Relaxed structures from a DFT study of interstitial Rh in GaN (P63mc)

They can include metastable forms and reference structures, such as a clean host or a free molecule. Learned potentials proposed many of the starting structures, and made any amorphous part.

A periodic cell (Ga150N150Rh, charge +1, net moment 2 μB), relaxed in r2SCAN:
301
Lattice="15.919 0 0 -7.9595 13.7863 0 0 0 15.5531" pbc="T T T"
Ga -0.002 1.838 0.004
Ga 3.183 1.841 0.003
Ga 6.368 1.838 0.004
Ga 9.551 1.834 0.003
Ga 12.735 1.834 0.003
Ga -1.588 4.587 0.014
Ga 1.593 4.594 0.003
Ga 4.773 4.594 0.003
Ga 7.954 4.587 0.014
Ga 11.143 4.579 0.021
Ga -3.173 7.346 0.014
Ga 9.539 7.346 0.014
Ga 0.009 7.353 0.014
Ga 3.183 7.354 0.004
Ga 6.357 7.353 0.014
Ga -4.776 10.123 0.014
Ga -1.579 10.118 0.021
Ga 1.595 10.112 0.003
Ga 4.771 10.112 0.003
Ga 7.945 10.118 0.021
Ga -6.373 12.876 0.014
Ga -3.179 12.876 0.014
Ga 0.003 12.87 0.003
Ga 3.183 12.867 0.002
Ga 6.363 12.87 0.003
N -0.002 1.837 1.954
N 3.183 1.839 1.953
N 6.368 1.837 1.954
N 9.551 1.836 1.954
N 12.734 1.836 1.954
N -1.592 4.593 1.962
N 1.592 4.595 1.953
N 4.774 4.595 1.953
N 7.958 4.593 1.962
N 11.143 4.591 1.966
N -3.182 7.352 1.964
N 0.002 7.354 1.962
N 3.183 7.354 1.954
N 6.364 7.354 1.962
N 9.549 7.352 1.964
N -4.776 10.113 1.964
N -1.589 10.112 1.966
N 1.593 10.112 1.954
N 4.773 10.112 1.954
N 7.955 10.112 1.966
N -6.371 12.869 1.962
N -3.182 12.869 1.962
N 0.001 12.868 1.954
N 3.183 12.867 1.954
N 6.365 12.868 1.954
Ga 1.591 0.923 2.592
Ga 4.775 0.923 2.592
Ga 7.96 0.919 2.593
Ga 11.143 0.917 2.594
Ga 14.326 0.919 2.593
Ga 0.003 3.674 2.592
Ga 3.183 3.676 2.592
Ga 6.363 3.674 2.592
Ga 9.549 3.671 2.596
Ga 12.736 3.671 2.596
Ga -1.589 6.432 2.596
Ga 1.595 6.432 2.592
Ga 4.771 6.432 2.592
Ga 7.955 6.432 2.596
Ga 11.143 6.432 2.597
Ga -3.183 9.192 2.597
Ga 0.005 9.193 2.596
Ga 3.183 9.192 2.593
Ga 6.361 9.193 2.596
Ga 9.549 9.192 2.597
Ga 1.593 11.949 2.594
Ga 4.773 11.949 2.594
Ga -4.776 11.953 2.596
Ga -1.588 11.952 2.596
Ga 7.954 11.952 2.596
N 1.591 0.924 4.542
N 4.775 0.924 4.542
N 7.96 0.919 4.545
N 11.143 0.918 4.546
N 14.326 0.919 4.545
N 0.003 3.674 4.542
N 3.183 3.676 4.544
N 6.363 3.674 4.542
N 9.551 3.672 4.545
N 12.734 3.672 4.545
N 1.595 6.431 4.542
N 4.771 6.431 4.542
N 0.003 9.194 4.545
N 3.183 9.192 4.545
N 6.363 9.194 4.545
N 1.592 11.949 4.546
N 4.774 11.949 4.546
N -1.588 11.95 4.545
N 7.955 11.95 4.545
N -1.589 6.431 4.55
N 7.955 6.431 4.55
N 11.143 6.432 4.553
N -3.183 9.192 4.553
N 9.549 9.192 4.553
N -4.776 11.953 4.55
Ga -0.002 1.838 5.18
Ga 3.183 1.84 5.18
Ga 6.368 1.838 5.18
Ga 9.551 1.834 5.184
Ga 12.734 1.834 5.184
Ga -1.59 4.586 5.172
Ga 1.593 4.595 5.18
Ga 4.773 4.595 5.18
Ga 7.957 4.586 5.172
Ga 11.143 4.588 5.178
Ga -3.181 7.351 5.178
Ga 0.009 7.356 5.172
Ga 3.183 7.354 5.18
Ga 6.357 7.356 5.172
Ga 9.547 7.351 5.178
Ga -4.776 10.114 5.178
Ga -1.586 10.114 5.178
Ga 1.594 10.113 5.184
Ga 4.772 10.113 5.184
Ga 7.952 10.114 5.178
Ga -6.376 12.874 5.172
Ga -3.177 12.874 5.172
Ga 0.003 12.869 5.184
Ga 3.183 12.867 5.184
Ga 6.363 12.869 5.184
N -0.003 1.837 7.132
N 3.183 1.839 7.134
N 6.37 1.837 7.132
N 9.552 1.835 7.138
N 12.734 1.835 7.138
N -1.589 4.579 7.123
N 1.592 4.595 7.134
N 4.774 4.595 7.134
N 7.956 4.579 7.123
N 11.143 4.586 7.133
N -3.174 7.347 7.143
N 9.541 7.347 7.143
N 0.015 7.358 7.123
N 3.183 7.356 7.132
N 6.351 7.358 7.123
N -4.776 10.122 7.143
N -1.584 10.115 7.133
N 1.593 10.112 7.138
N 4.773 10.112 7.138
N 7.951 10.115 7.133
N -6.381 12.878 7.123
N -3.172 12.878 7.123
N 0.002 12.868 7.138
N 3.183 12.867 7.138
N 6.364 12.868 7.138
Ga -1.558 6.413 7.717
Ga 7.924 6.413 7.717
Ga 11.143 6.422 7.748
Ga -3.174 9.197 7.748
Ga 9.54 9.197 7.748
Ga -4.776 11.989 7.717
Ga 1.589 0.928 7.769
Ga 4.778 0.928 7.769
Ga 7.96 0.919 7.774
Ga 11.143 0.917 7.775
Ga 14.326 0.919 7.774
Ga 0.006 3.67 7.769
Ga 3.183 3.676 7.773
Ga 6.361 3.67 7.769
Ga 9.549 3.67 7.773
Ga 12.737 3.67 7.773
Ga 1.6 6.432 7.769
Ga 4.766 6.432 7.769
Ga 0.006 9.192 7.773
Ga 3.183 9.192 7.774
Ga 6.36 9.192 7.773
Ga 1.593 11.949 7.775
Ga 4.773 11.949 7.775
Ga -1.588 11.953 7.773
Ga 7.954 11.953 7.773
N 1.588 0.94 9.722
N 4.779 0.94 9.722
N 7.958 0.92 9.728
N 11.143 0.918 9.729
N 14.327 0.92 9.728
N 0.016 3.663 9.722
N 3.183 3.676 9.725
N 6.351 3.663 9.722
N 9.543 3.669 9.73
N 12.742 3.669 9.73
N -1.477 6.367 9.676
N 1.611 6.426 9.722
N 4.755 6.426 9.722
N 7.843 6.367 9.676
N 11.143 6.389 9.709
N -3.145 9.214 9.709
N 0.009 9.188 9.73
N 3.183 9.19 9.728
N 6.357 9.188 9.73
N 9.512 9.214 9.709
N 1.593 11.949 9.729
N 4.774 11.949 9.729
N -1.59 11.958 9.73
N 7.956 11.958 9.73
N -4.776 12.081 9.676
Ga -2.997 7.245 10.245
Ga 9.364 7.245 10.245
Ga -4.776 10.326 10.245
Ga -0.002 1.837 10.369
Ga 3.183 1.846 10.367
Ga 6.368 1.837 10.369
Ga 9.551 1.829 10.369
Ga 12.735 1.829 10.369
Ga -1.567 4.546 10.372
Ga 7.934 4.546 10.372
Ga 1.598 4.592 10.367
Ga 4.768 4.592 10.367
Ga 11.143 4.564 10.377
Ga 0.054 7.356 10.372
Ga 3.183 7.354 10.369
Ga 6.312 7.356 10.372
Ga -1.565 10.126 10.377
Ga 1.6 10.115 10.369
Ga 4.767 10.115 10.369
Ga 7.931 10.126 10.377
Ga -6.398 12.914 10.372
Ga -3.154 12.914 10.372
Ga 0.008 12.872 10.369
Ga 3.183 12.867 10.37
Ga 6.359 12.872 10.369
Rh -4.776 8.272 11.264
N -0.003 1.837 12.321
N 3.183 1.84 12.321
N 6.369 1.837 12.321
N 9.55 1.833 12.322
N 12.735 1.833 12.322
N -1.582 4.58 12.321
N 1.593 4.594 12.321
N 4.773 4.594 12.321
N 7.948 4.58 12.321
N 11.143 4.568 12.328
N 0.019 7.351 12.321
N 3.183 7.355 12.321
N 6.348 7.351 12.321
N -1.569 10.124 12.328
N 1.596 10.112 12.322
N 4.77 10.112 12.322
N 7.935 10.124 12.328
N -6.377 12.885 12.321
N -3.176 12.885 12.321
N 0.004 12.87 12.322
N 3.183 12.867 12.322
N 6.363 12.87 12.322
N -3.111 7.31 12.383
N 9.477 7.31 12.383
N -4.776 10.195 12.383
Ga 1.588 0.933 12.968
Ga 4.778 0.933 12.968
Ga 7.96 0.919 12.964
Ga 11.143 0.916 12.964
Ga 14.326 0.919 12.964
Ga 0.01 3.667 12.968
Ga 3.183 3.676 12.963
Ga 6.356 3.667 12.968
Ga 9.541 3.662 12.969
Ga 12.744 3.662 12.969
Ga -1.536 6.401 12.99
Ga 1.605 6.429 12.968
Ga 4.761 6.429 12.968
Ga 7.902 6.401 12.99
Ga 11.143 6.359 13.029
Ga -3.12 9.228 13.029
Ga 0.017 9.19 12.969
Ga 3.183 9.192 12.964
Ga 6.349 9.19 12.969
Ga 9.486 9.228 13.029
Ga 1.594 11.95 12.964
Ga 4.773 11.95 12.964
Ga -4.776 12.014 12.99
Ga -1.585 11.964 12.969
Ga 7.951 11.964 12.969
N 1.591 0.922 14.917
N 4.775 0.922 14.917
N 7.959 0.919 14.915
N 11.143 0.919 14.915
N 14.327 0.919 14.915
N 0.002 3.674 14.917
N 3.183 3.676 14.913
N 6.364 3.674 14.917
N 9.549 3.675 14.92
N 12.737 3.675 14.92
N -1.578 6.425 14.934
N 1.594 6.432 14.917
N 4.772 6.432 14.917
N 7.945 6.425 14.934
N 0.001 9.19 14.92
N 3.183 9.191 14.915
N 6.365 9.19 14.92
N 1.592 11.948 14.915
N 4.775 11.948 14.915
N -4.776 11.965 14.934
N -1.593 11.951 14.92
N 7.959 11.951 14.92
N 11.143 6.427 14.952
N -3.178 9.195 14.952
N 9.545 9.195 14.952

A periodic cell (Ga150N150Rh, net moment 1 μB), relaxed in r2SCAN:
301
Lattice="15.919 0 0 -7.9595 13.7863 0 0 0 15.5531" pbc="T T T"
Ga 12.737 1.837 -0.001
Ga -1.592 4.594 0
Ga 1.593 4.593 0
Ga 11.144 4.593 -0.001
Ga -0.002 7.35 0.002
Ga -3.184 7.351 0
Ga -1.594 10.111 -0.001
Ga -3.182 12.868 -0.001
Ga 0 12.867 0.001
N 0.007 1.844 1.95
N 3.191 1.842 1.949
N 9.555 1.832 1.949
N 4.777 4.588 1.949
N 7.968 4.58 1.944
N 6.369 7.279 1.87
N -4.765 10.112 1.947
N -1.593 10.113 1.949
N 4.749 10.087 1.88
N 8.007 10.122 1.873
N -6.347 12.88 1.933
N 3.173 12.868 1.931
N 6.38 12.892 1.912
N 6.371 1.836 1.95
N 12.736 1.838 1.953
N -1.591 4.594 1.953
N 1.595 4.595 1.952
N 11.145 4.593 1.951
N -0.002 7.35 1.955
N 3.182 7.349 1.952
N -3.183 7.351 1.952
N 9.551 7.351 1.951
N 1.583 10.108 1.951
N -3.178 12.87 1.951
N 0 12.867 1.954
Ga 6.411 9.122 2.426
Ga 4.784 11.955 2.542
Ga 1.6 0.924 2.586
Ga 4.779 0.921 2.587
Ga 7.963 0.919 2.589
Ga 11.146 0.912 2.589
Ga 14.334 0.923 2.585
Ga 0.003 3.678 2.589
Ga 3.187 3.677 2.588
Ga 6.373 3.675 2.586
Ga 9.556 3.668 2.588
Ga 12.736 3.675 2.59
Ga -1.593 6.43 2.592
Ga 1.591 6.431 2.589
Ga 4.778 6.429 2.577
Ga 7.964 6.419 2.592
Ga 11.144 6.431 2.588
Ga -3.181 9.19 2.586
Ga -0.008 9.189 2.584
Ga 3.183 9.193 2.579
Ga 9.555 9.194 2.583
Ga -4.77 11.95 2.585
Ga -1.591 11.949 2.589
Ga 1.593 11.947 2.587
Ga 7.973 11.961 2.553
N 6.814 8.833 4.318
Rh 6.199 10.667 4.328
N 4.782 0.925 4.542
N 7.958 0.922 4.544
N 11.13 0.946 4.544
N 1.619 0.961 4.542
N 14.347 0.98 4.543
N 0.005 3.691 4.542
N 3.191 3.689 4.542
N 6.37 3.67 4.543
N 9.571 3.655 4.54
N 12.739 3.681 4.543
N 8.019 6.336 4.543
N -1.593 6.427 4.545
N 1.578 6.421 4.544
N 4.774 6.434 4.541
N 11.161 6.422 4.542
N 3.015 9.144 4.545
N -3.16 9.182 4.539
N -0.051 9.178 4.538
N 9.674 9.172 4.542
N -1.592 11.95 4.545
N 1.571 11.949 4.55
N -4.75 11.956 4.544
N 8.049 12.055 4.519
N 4.726 12.168 4.508
Ga 6.368 1.838 5.183
Ga 9.547 1.841 5.187
Ga 0.022 1.866 5.184
Ga 3.204 1.86 5.184
Ga 12.731 1.851 5.181
Ga 7.984 4.544 5.188
Ga -1.591 4.594 5.183
Ga 1.593 4.593 5.183
Ga 4.782 4.593 5.18
Ga 11.148 4.59 5.18
Ga 6.424 7.243 5.189
Ga -3.179 7.348 5.182
Ga -0.009 7.345 5.184
Ga 3.162 7.316 5.194
Ga 9.567 7.327 5.174
Ga -4.708 10.121 5.191
Ga -1.606 10.114 5.187
Ga 1.479 10.116 5.197
Ga -6.308 12.923 5.189
Ga -3.17 12.88 5.184
Ga -0.014 12.878 5.186
Ga 3.131 12.918 5.201
Ga 6.391 12.982 5.249
Ga 8.199 10.091 5.301
Ga 4.375 10.089 5.414
N 0.005 1.843 7.14
N 3.191 1.846 7.138
N 6.368 1.84 7.137
N 9.547 1.84 7.141
N 12.734 1.839 7.139
N -1.592 4.594 7.138
N 1.592 4.592 7.137
N 4.778 4.6 7.135
N 7.962 4.588 7.143
N 11.144 4.592 7.135
N 3.171 7.348 7.149
N 6.366 7.349 7.137
N -3.183 7.353 7.137
N -0.006 7.352 7.14
N 9.556 7.351 7.135
N -4.764 10.115 7.146
N -1.6 10.115 7.14
N -6.354 12.88 7.142
N -3.18 12.874 7.138
N -0.006 12.871 7.14
N 1.562 10.111 7.153
N 8.001 10.107 7.207
N 3.166 12.877 7.153
N 6.369 12.884 7.178
N 4.682 10.103 7.28
Ga 1.6 0.931 7.781
Ga 4.779 0.924 7.779
Ga 7.957 0.923 7.78
Ga 11.138 0.931 7.786
Ga 14.33 0.944 7.798
Ga 0 3.679 7.779
Ga 3.187 3.681 7.778
Ga 6.368 3.677 7.777
Ga 9.553 3.676 7.782
Ga 12.735 3.678 7.777
Ga -1.596 6.43 7.778
Ga 1.579 6.422 7.782
Ga 4.772 6.434 7.781
Ga 7.965 6.43 7.776
Ga 11.147 6.427 7.774
Ga -3.18 9.188 7.785
Ga -0.026 9.186 7.79
Ga 6.36 9.194 7.755
Ga 9.589 9.172 7.817
Ga -4.767 11.953 7.783
Ga -1.595 11.952 7.782
Ga 1.577 11.952 7.792
Ga 4.761 11.978 7.807
Ga 7.974 11.965 7.79
Ga 3.103 9.155 7.866
N 1.595 0.925 9.731
N 4.777 0.921 9.73
N 7.958 0.92 9.732
N 11.142 0.923 9.735
N 14.328 0.929 9.741
N -0.001 3.678 9.731
N 3.183 3.679 9.729
N 6.367 3.676 9.728
N 9.553 3.676 9.732
N 12.735 3.677 9.729
N -1.594 6.432 9.731
N 1.583 6.429 9.732
N 4.771 6.434 9.731
N 7.96 6.433 9.727
N 11.146 6.43 9.726
N -3.183 9.188 9.734
N -0.011 9.187 9.738
N 6.363 9.194 9.715
N -4.772 11.949 9.732
N -1.593 11.948 9.733
N 1.586 11.947 9.74
N 4.772 11.958 9.749
N 7.963 11.955 9.737
N 3.154 9.178 9.787
N 9.563 9.185 9.753
Ga 0.004 1.843 10.374
Ga 3.187 1.842 10.37
Ga 6.367 1.84 10.371
Ga 9.549 1.84 10.373
Ga 12.732 1.843 10.375
Ga -1.593 4.595 10.371
Ga 1.59 4.592 10.372
Ga 4.777 4.593 10.367
Ga 7.959 4.593 10.365
Ga 11.145 4.595 10.37
Ga -3.185 7.35 10.372
Ga -0.006 7.349 10.376
Ga 3.174 7.334 10.386
Ga 9.556 7.343 10.371
Ga 6.367 7.355 10.36
Ga -4.768 10.113 10.377
Ga -1.598 10.111 10.377
Ga 1.568 10.114 10.393
Ga 4.77 10.109 10.363
Ga 7.959 10.11 10.359
Ga -6.361 12.873 10.37
Ga -3.182 12.871 10.372
Ga -0.005 12.871 10.374
Ga 3.175 12.873 10.378
Ga 6.37 12.875 10.372
N 0.003 1.841 12.321
N 3.187 1.84 12.32
N 6.368 1.838 12.321
N 9.55 1.838 12.322
N 12.733 1.841 12.322
N -1.592 4.594 12.323
N 1.591 4.594 12.323
N 4.776 4.59 12.315
N 7.96 4.589 12.314
N 11.145 4.594 12.322
N 3.177 7.343 12.326
N 6.367 7.348 12.311
N 9.556 7.346 12.315
N -3.184 7.351 12.323
N -0.002 7.351 12.327
N -4.769 10.113 12.322
N -1.594 10.111 12.327
N 1.579 10.113 12.333
N 4.772 10.108 12.314
N 7.962 10.11 12.309
N -6.36 12.872 12.317
N -3.181 12.869 12.322
N -0.003 12.869 12.324
N 3.177 12.869 12.324
N 6.368 12.873 12.317
Ga 4.772 6.427 12.948
Ga 7.965 6.428 12.945
Ga 3.175 9.186 12.946
Ga 6.369 9.189 12.943
Ga 9.558 9.186 12.943
Ga 4.775 11.951 12.947
Ga 7.964 11.953 12.941
Ga 1.595 0.922 12.959
Ga 4.777 0.92 12.961
Ga 7.959 0.92 12.963
Ga 11.143 0.922 12.961
Ga 14.328 0.925 12.956
Ga 0 3.677 12.963
Ga 3.185 3.676 12.961
Ga 6.368 3.675 12.958
Ga 9.552 3.675 12.96
Ga 12.735 3.677 12.964
Ga -1.594 6.431 12.964
Ga 1.587 6.429 12.968
Ga 11.145 6.431 12.964
Ga -3.184 9.189 12.964
Ga -0.007 9.188 12.97
Ga -4.772 11.95 12.959
Ga -1.593 11.949 12.964
Ga 1.586 11.95 12.965
N 1.595 0.925 14.908
N 4.778 0.919 14.912
N 7.961 0.918 14.913
N 11.145 0.921 14.909
N 14.329 0.93 14.902
N 0.001 3.678 14.914
N 3.184 3.676 14.911
N 6.369 3.675 14.909
N 9.555 3.672 14.91
N 12.736 3.676 14.915
N -1.593 6.431 14.915
N 1.588 6.431 14.918
N 4.763 6.423 14.891
N 7.974 6.421 14.889
N 11.146 6.431 14.915
N -3.181 9.188 14.914
N -0.004 9.188 14.919
N 3.168 9.181 14.89
N 6.373 9.183 14.891
N 9.568 9.182 14.887
N -4.77 11.947 14.908
N -1.591 11.948 14.914
N 1.588 11.946 14.912
N 4.776 11.953 14.893
N 7.968 11.96 14.885
Ga 4.776 4.592 15.549
Ga 7.964 4.59 15.548
Ga 6.369 7.324 15.495
Ga 3.183 7.351 15.547
Ga 9.551 7.352 15.547
Ga -4.773 10.109 15.548
Ga 1.59 10.108 15.55
Ga 4.763 10.105 15.502
Ga 7.98 10.117 15.498
Ga -6.36 12.872 15.539
Ga 3.181 12.867 15.539
Ga 6.373 12.874 15.524
Ga 0.003 1.839 15.55
Ga 3.187 1.839 15.551
Ga 6.37 1.838 15.551
Ga 9.554 1.836 15.551

A periodic cell (Ga150N150Rh, charge -1), relaxed in r2SCAN:
301
Lattice="15.919 0 0 -7.9595 13.7863 0 0 0 15.5531" pbc="T T T"
Ga 12.736 1.847 0
Ga -0.033 1.899 -0.001
Ga 9.581 1.853 0.001
Ga 3.255 1.969 0.044
Ga -1.608 4.62 0.006
Ga 4.817 4.634 0.003
Ga 7.987 4.614 0.001
Ga 11.148 4.599 0.001
Ga -3.171 7.327 0.006
Ga 6.362 7.334 0.003
Ga 9.559 7.35 0
Ga 7.901 10.013 0.017
Ga -4.74 10.051 -0.001
Ga 4.755 10.098 0.001
Ga -3.035 12.864 0.044
Ga 0.054 12.884 0.003
Ga 3.164 12.872 0.003
Ga 6.254 12.865 0.017
Ga -6.771 12.635 0.251
N 1.591 4.594 1.949
N -1.594 10.11 1.949
N -0.015 1.837 1.961
N 9.561 1.846 1.957
N 12.733 1.84 1.957
N 3.194 1.86 1.991
N 6.388 1.851 1.956
N -1.598 4.599 1.962
N 4.787 4.601 1.962
N 7.971 4.601 1.957
N 11.146 4.597 1.956
N -3.184 7.346 1.962
N 3.181 7.348 1.955
N 6.364 7.34 1.959
N -0.004 7.351 1.952
N 9.552 7.351 1.957
N -4.785 10.098 1.961
N 1.586 10.11 1.955
N 4.763 10.103 1.959
N 7.934 10.084 1.975
N -3.16 12.866 1.991
N 0.01 12.875 1.962
N 3.171 12.871 1.959
N 6.331 12.859 1.975
N -6.476 12.805 2.123
Ga 1.587 0.922 2.577
Ga 4.79 0.927 2.587
Ga 7.97 0.924 2.596
Ga 11.144 0.921 2.598
Ga 14.32 0.917 2.602
Ga -0.002 3.678 2.59
Ga 3.186 3.696 2.607
Ga 6.377 3.683 2.596
Ga 9.557 3.68 2.597
Ga 12.735 3.678 2.596
Ga -1.592 6.434 2.599
Ga 1.586 6.43 2.587
Ga 4.771 6.431 2.599
Ga 7.962 6.434 2.598
Ga 11.144 6.433 2.596
Ga -3.184 9.189 2.589
Ga -0.006 9.188 2.587
Ga 3.171 9.184 2.594
Ga 6.343 9.167 2.607
Ga 9.546 9.186 2.602
Ga -4.776 11.943 2.577
Ga -1.574 11.941 2.607
Ga 1.587 11.946 2.599
Ga 4.742 11.939 2.607
Ga 7.859 11.89 2.703
N 1.589 0.919 4.539
N 4.782 0.923 4.544
N 7.965 0.92 4.548
N -0.003 3.677 4.544
N 6.371 3.681 4.548
N 9.553 3.678 4.549
N 12.733 3.676 4.549
N 1.588 6.434 4.542
N 11.142 6.433 4.549
N -3.185 9.189 4.544
N -0.002 9.188 4.542
N 3.176 9.187 4.549
N -4.777 11.946 4.539
N 11.143 0.917 4.55
N 14.32 0.913 4.554
N 3.183 3.686 4.555
N -1.593 6.433 4.55
N 4.771 6.434 4.551
N 7.957 6.434 4.55
N 6.352 9.18 4.557
N 9.543 9.188 4.554
N -1.584 11.943 4.555
N 1.589 11.944 4.551
N 4.758 11.941 4.557
N 7.918 11.925 4.62
Ga -0.002 1.837 5.179
Ga 3.183 1.839 5.171
Ga 6.372 1.841 5.18
Ga 9.553 1.84 5.188
Ga 12.732 1.84 5.189
Ga -1.593 4.595 5.185
Ga 1.587 4.598 5.184
Ga 4.778 4.596 5.187
Ga 7.962 4.596 5.188
Ga 11.144 4.596 5.189
Ga 3.177 7.349 5.188
Ga 6.362 7.344 5.194
Ga 9.551 7.349 5.189
Ga -3.185 7.352 5.185
Ga -0.001 7.352 5.185
Ga -4.778 10.11 5.179
Ga -1.593 10.105 5.184
Ga 1.585 10.107 5.188
Ga 4.764 10.103 5.196
Ga 7.945 10.083 5.213
Ga -6.376 12.863 5.169
Ga -3.184 12.867 5.171
Ga 0.001 12.869 5.187
Ga 3.173 12.867 5.194
Ga 6.337 12.869 5.213
N -0.006 1.839 7.13
N 3.183 1.841 7.121
N 6.376 1.843 7.128
N 9.554 1.841 7.138
N 12.731 1.841 7.138
N -1.595 4.596 7.135
N 1.588 4.599 7.132
N 4.779 4.598 7.135
N 7.963 4.597 7.138
N 11.144 4.596 7.14
N 6.365 7.349 7.144
N 9.551 7.348 7.138
N -3.185 7.351 7.135
N -0.001 7.353 7.138
N 3.18 7.351 7.14
N -4.779 10.105 7.13
N -1.591 10.105 7.131
N 1.588 10.108 7.14
N 4.77 10.107 7.146
N -6.374 12.864 7.123
N -3.182 12.866 7.121
N 0.003 12.869 7.135
N 3.179 12.867 7.144
N 7.951 10.095 7.151
N 6.35 12.868 7.151
Ga 1.591 0.919 7.758
Ga 4.78 0.922 7.751
Ga 7.962 0.92 7.774
Ga 11.143 0.92 7.781
Ga 14.322 0.92 7.777
Ga -0.001 3.678 7.771
Ga 3.183 3.68 7.763
Ga 6.369 3.678 7.774
Ga 9.553 3.678 7.779
Ga 12.735 3.677 7.779
Ga -1.593 6.433 7.777
Ga 1.588 6.432 7.781
Ga 4.772 6.431 7.781
Ga 7.96 6.433 7.781
Ga 11.144 6.434 7.779
Ga -3.183 9.19 7.771
Ga -0.004 9.189 7.781
Ga 3.177 9.187 7.783
Ga 6.36 9.185 7.79
Ga 9.55 9.186 7.776
Ga -4.776 11.948 7.758
Ga -1.59 11.946 7.763
Ga 1.588 11.947 7.781
Ga 4.766 11.945 7.79
Ga 7.95 11.943 7.763
N 1.593 0.925 9.701
N 4.79 0.928 9.69
N 7.968 0.92 9.721
N 11.145 0.92 9.73
N 14.319 0.915 9.72
N 0 3.683 9.716
N 3.185 3.691 9.706
N 6.372 3.684 9.721
N 9.555 3.679 9.729
N 12.737 3.676 9.729
N -1.592 6.434 9.727
N 1.59 6.433 9.731
N 4.774 6.436 9.73
N 7.961 6.435 9.73
N 11.144 6.435 9.729
N -3.179 9.188 9.716
N -0.002 9.19 9.731
N 3.179 9.188 9.733
N 6.361 9.188 9.738
N 9.543 9.187 9.72
N -4.77 11.947 9.701
N -1.579 11.943 9.706
N 1.592 11.946 9.73
N 4.769 11.944 9.738
N 7.942 11.938 9.704
Ga -0.005 1.84 10.345
Ga 3.197 1.846 10.329
Ga -4.777 10.105 10.345
Ga -6.378 12.862 10.327
Ga -3.17 12.876 10.329
Ga 6.375 1.843 10.356
Ga 9.554 1.84 10.369
Ga 12.738 1.838 10.372
Ga -1.589 4.596 10.37
Ga 1.593 4.59 10.37
Ga 4.776 4.594 10.367
Ga 7.962 4.597 10.369
Ga 11.147 4.598 10.37
Ga 3.181 7.35 10.372
Ga 6.367 7.349 10.372
Ga -3.182 7.356 10.37
Ga -0.002 7.352 10.372
Ga 9.553 7.355 10.372
Ga -1.596 10.114 10.37
Ga 1.587 10.11 10.372
Ga 4.77 10.107 10.376
Ga 7.957 10.111 10.369
Ga -0.001 12.869 10.367
Ga 3.18 12.869 10.372
Ga 6.367 12.865 10.369
N -6.405 12.846 12.247
N -0.028 1.849 12.275
N 9.563 1.845 12.319
N 12.736 1.84 12.323
N 3.221 1.87 12.251
N 6.396 1.855 12.297
N -1.59 4.598 12.317
N 1.594 4.592 12.323
N 4.786 4.603 12.314
N 7.971 4.603 12.319
N 11.149 4.599 12.321
N 6.369 7.349 12.32
N -3.181 7.353 12.317
N 0 7.353 12.322
N 3.182 7.35 12.323
N 9.553 7.353 12.323
N -4.781 10.081 12.274
N -1.594 10.114 12.323
N 1.589 10.11 12.323
N 4.768 10.106 12.327
N 7.949 10.102 12.322
N -3.138 12.884 12.251
N 0.011 12.873 12.314
N 3.181 12.871 12.32
N 6.356 12.863 12.322
Ga 4.791 0.928 12.935
Ga 1.604 0.957 12.899
Ga -4.737 11.94 12.899
Ga 7.968 0.925 12.956
Ga 11.148 0.921 12.96
Ga 14.335 0.917 12.955
Ga 0.002 3.666 12.969
Ga 3.194 3.671 12.964
Ga 6.376 3.681 12.956
Ga 9.559 3.681 12.958
Ga 12.742 3.679 12.959
Ga -1.593 6.433 12.96
Ga 1.589 6.427 12.962
Ga 4.777 6.432 12.959
Ga 7.964 6.437 12.961
Ga 11.149 6.439 12.959
Ga -3.192 9.198 12.969
Ga -0.007 9.192 12.962
Ga 3.176 9.186 12.964
Ga 6.361 9.184 12.959
Ga 9.553 9.199 12.955
Ga 4.767 11.946 12.959
Ga 7.961 11.949 12.959
Ga -1.592 11.96 12.964
Ga 1.59 11.95 12.959
Rh -5.141 13.576 14.747
N 1.572 1.447 14.762
N -4.329 11.668 14.762
N 8.016 0.933 14.912
N 11.156 0.921 14.916
N 14.314 0.91 14.918
N 4.923 1.005 14.876
N -0.046 3.744 14.917
N 6.408 3.719 14.912
N 9.566 3.685 14.912
N 12.732 3.681 14.915
N 3.244 3.777 14.913
N -1.589 6.435 14.911
N 1.589 6.439 14.914
N 7.967 6.444 14.915
N 11.145 6.429 14.915
N 4.78 6.454 14.911
N -3.148 9.118 14.917
N 6.322 9.147 14.912
N 0.003 9.186 14.914
N 3.17 9.183 14.916
N 9.537 9.184 14.918
N 7.727 11.814 14.916
N 1.611 11.942 14.911
N 4.714 11.932 14.912
N -1.475 11.95 14.913
Ga 6.447 1.884 15.549
Ga 1.592 4.592 15.537
Ga -0.001 7.352 15.548
Ga -1.595 10.112 15.537
Ga 3.179 7.348 15.55
Ga 1.585 10.109 15.55
